Relaxed crystal structures

Mn4Fe2Ga3 (I4/mmm), relaxed in r2SCAN:
{"group": "I4/mmm", "cell": {"a": 2.732, "c": 33.066}, "sites": [["Ga", "2a", 0, 0, 0], ["Mn", "4e", 0, 0, 0.4444], ["Ga", "4e", 0, 0, 0.1116], ["Fe", "4e", 0, 0, 0.3345], ["Mn", "4e", 0, 0, 0.221]]}

MnFeGa (P4/nmm), relaxed in r2SCAN:
{"group": "P4/nmm", "origin": 2, "cell": {"a": 2.986, "c": 8.961}, "sites": [["Mn", "2c", 0.25, 0.25, 0.0911], ["Fe", "2c", 0.25, 0.25, 0.4297], ["Ga", "2c", 0.25, 0.25, 0.73]]}
